Relaxed structures from a DFT study of the aqueous cleavage of the Ga-P bond of Ga(OH)2(H2O)-PH2 (a cluster model of GaP) by acid hydrolysis with H3O⁺; 1 further explicit water, hydrolysis

They can include metastable forms and fragments. Learned potentials proposed many of the starting structures.

The reactants' complex (1 Ga, 11 H, 5 O and 1 P atoms, charge +1, singlet), relaxed in B3LYP-D4 in a continuum of water:
18
pbc="F F F"
O 0.53 -1.436 1.039
Ga 1.236 -0.027 -0.131
O 0.631 1.422 0.841
O -1.943 1.198 0.04
P 3.348 -0.441 -0.975
O -1.973 -1.124 1.497
O -0.265 -0.19 -1.471
H 0.692 -2.347 0.742
H 1.157 2.22 0.678
H -1.111 1.57 0.43
H -2.538 1.941 -0.143
H 2.854 -1.349 -1.95
H 3.288 0.688 -1.839
H -2.176 -0.979 2.435
H -0.472 -1.352 1.259
H -1.053 0.331 -1.141
H -2.151 -0.262 1.05
H -0.052 0.138 -2.362

The products' complex (1 Ga, 11 H, 5 O and 1 P atoms, charge +1, singlet), relaxed in B3LYP-D4 in a continuum of water:
18
pbc="F F F"
O 0.939 -0.004 0.013
Ga -0.307 0.392 -1.433
O 0.557 0.672 -3.001
O -1.542 1.477 -0.669
P 0.376 1.831 2.632
O 0.464 -2.632 0.276
O -0.994 -1.443 -1.598
H 0.806 0.545 0.835
H 0.592 1.613 -3.232
H -0.543 -2.084 -0.974
H -2.069 1.952 -1.33
H -0.753 1.511 3.426
H 0.057 3.197 2.439
H 0.924 -0.963 0.286
H 0.028 -2.974 1.074
H 1.144 -3.287 0.045
H 1.28 2.023 3.705
H -0.961 -1.826 -2.493

An intermediate (1 Ga, 11 H, 5 O and 1 P atoms, charge +1, singlet), relaxed in B3LYP-D4 in a continuum of water:
18
pbc="F F F"
O -1.695 0.058 -0.687
Ga -0.409 1.346 0.006
O -1.216 2.959 0.252
O 0.873 1.258 -1.303
P 0.379 0.301 2.029
O -0.675 -2.254 -0.825
O 1.782 -1.303 -1.347
H -2.563 0.05 -0.247
H -1.675 3.012 1.104
H 1.57 1.921 -1.18
H 1.533 -0.343 -1.389
H -0.523 0.339 3.104
H 1.558 0.864 2.542
H -0.66 -2.696 0.038
H -1.34 -0.92 -0.721
H 0.273 -2.004 -1.015
H 0.68 -1.06 1.871
H 2.109 -1.525 -2.232
